Relaxed structures from a DFT study of atomic Al adsorbed on Al-terminated Al3Ti(110)

They can include metastable forms and reference structures, such as a clean host or a free molecule. Learned potentials proposed many of the starting structures, and made any amorphous part.

A slab (Al67Ti18), relaxed in rev-vdW-DF2 with the first 48 atoms held:
85
Lattice="10.842 0 0 -2.7105 12.9145 0 0 0 22.5" pbc="T T F"
Al 1.355 2.152 6
Al 4.066 2.152 6
Al 6.776 2.152 6
Al 9.487 2.152 6
Al -1.355 6.457 6
Al 1.355 6.457 6
Al 4.066 6.457 6
Al 6.776 6.457 6
Al -1.355 10.762 6
Al 1.355 10.762 6
Al 4.066 10.762 6
Al 6.776 10.762 6
Al 0 0 7.355
Ti 2.711 0 7.355
Al 5.421 0 7.355
Ti 8.132 0 7.355
Ti 0 4.305 7.355
Al 2.71 4.305 7.355
Ti 5.421 4.305 7.355
Al 8.132 4.305 7.355
Al 0 8.61 7.355
Ti 2.711 8.61 7.355
Al 5.421 8.61 7.355
Ti 8.131 8.61 7.355
Al 1.355 2.152 8.71
Al 4.066 2.152 8.71
Al 6.776 2.152 8.71
Al 9.487 2.152 8.71
Al -1.355 6.457 8.71
Al 1.355 6.457 8.71
Al 4.066 6.457 8.71
Al 6.776 6.457 8.71
Al -1.355 10.762 8.71
Al 1.355 10.762 8.71
Al 4.066 10.762 8.71
Al 6.776 10.762 8.71
Ti 0 0 10.066
Al 2.711 0 10.066
Ti 5.421 0 10.066
Al 8.132 0 10.066
Al 0 4.305 10.066
Ti 2.71 4.305 10.066
Al 5.421 4.305 10.066
Ti 8.132 4.305 10.066
Ti 0 8.61 10.066
Al 2.711 8.61 10.066
Ti 5.421 8.61 10.066
Al 8.131 8.61 10.066
Al 1.353 2.147 11.418
Al 4.067 2.148 11.417
Al 6.778 2.157 11.406
Al 9.483 2.158 11.408
Al 1.353 6.462 11.418
Al 4.067 6.463 11.419
Al 6.779 6.452 11.408
Al 9.484 6.453 11.406
Al -1.355 10.762 11.413
Al 1.355 10.762 11.408
Al 4.064 10.762 11.413
Al 6.776 10.762 11.417
Al 2.709 4.306 12.693
Ti 2.708 0.001 12.78
Ti 8.129 0.006 12.784
Ti 0.015 4.307 12.814
Ti 5.402 4.304 12.814
Ti 2.708 8.61 12.78
Ti 8.13 8.604 12.784
Al 8.13 4.306 12.963
Al -0.002 8.622 12.972
Al 5.418 8.626 12.976
Al 2.708 12.902 12.971
Al 8.131 12.899 12.977
Al 6.773 2.143 14.056
Al 9.488 2.143 14.058
Al 1.371 2.155 14.106
Al 4.044 2.156 14.104
Al -1.357 6.467 14.056
Al 1.372 6.455 14.105
Al 4.046 6.457 14.107
Al 6.77 6.468 14.057
Al -1.364 10.763 14.07
Al 1.353 10.763 14.064
Al 4.069 10.762 14.07
Al 6.774 10.762 14.075
Al 2.71 4.307 15.334

A slab (Al67Ti18), relaxed in rev-vdW-DF2 with the first 48 atoms held:
85
Lattice="10.842 0 0 -2.7105 12.9145 0 0 0 22.5" pbc="T T F"
Al 1.355 2.152 6
Al 4.066 2.152 6
Al 6.776 2.152 6
Al 9.487 2.152 6
Al -1.355 6.457 6
Al 1.355 6.457 6
Al 4.066 6.457 6
Al 6.776 6.457 6
Al -1.355 10.762 6
Al 1.355 10.762 6
Al 4.066 10.762 6
Al 6.776 10.762 6
Al 0 0 7.355
Ti 2.711 0 7.355
Al 5.421 0 7.355
Ti 8.132 0 7.355
Ti 0 4.305 7.355
Al 2.71 4.305 7.355
Ti 5.421 4.305 7.355
Al 8.132 4.305 7.355
Al 0 8.61 7.355
Ti 2.711 8.61 7.355
Al 5.421 8.61 7.355
Ti 8.131 8.61 7.355
Al 1.355 2.152 8.71
Al 4.066 2.152 8.71
Al 6.776 2.152 8.71
Al 9.487 2.152 8.71
Al -1.355 6.457 8.71
Al 1.355 6.457 8.71
Al 4.066 6.457 8.71
Al 6.776 6.457 8.71
Al -1.355 10.762 8.71
Al 1.355 10.762 8.71
Al 4.066 10.762 8.71
Al 6.776 10.762 8.71
Ti 0 0 10.066
Al 2.711 0 10.066
Ti 5.421 0 10.066
Al 8.132 0 10.066
Al 0 4.305 10.066
Ti 2.71 4.305 10.066
Al 5.421 4.305 10.066
Ti 8.132 4.305 10.066
Ti 0 8.61 10.066
Al 2.711 8.61 10.066
Ti 5.421 8.61 10.066
Al 8.131 8.61 10.066
Al 4.069 2.148 11.408
Al 6.774 2.148 11.406
Al 1.357 2.158 11.418
Al 9.484 2.158 11.417
Al -1.355 6.457 11.408
Al 1.355 6.457 11.413
Al 4.066 6.457 11.417
Al 6.777 6.457 11.413
Al -1.354 10.757 11.417
Al 1.357 10.766 11.406
Al 4.062 10.767 11.408
Al 6.774 10.757 11.418
Al 0 0 12.696
Ti 8.148 0.002 12.813
Ti 0 4.306 12.78
Ti 5.421 4.299 12.783
Ti 2.71 8.616 12.784
Ti 8.131 8.609 12.78
Ti -0.016 12.913 12.812
Al 5.421 0 12.961
Al 2.709 4.319 12.978
Al 8.132 4.317 12.973
Al -0.001 8.599 12.972
Al 5.422 8.594 12.978
Al 1.338 2.149 14.105
Al 9.506 2.15 14.104
Al 4.062 2.162 14.058
Al 6.777 2.161 14.055
Al -1.356 6.458 14.065
Al 1.361 6.457 14.069
Al 4.066 6.457 14.075
Al 6.77 6.458 14.071
Al -1.375 10.766 14.103
Al 1.355 10.754 14.056
Al 4.07 10.753 14.057
Al 6.793 10.764 14.104
Al 10.839 0.001 15.338
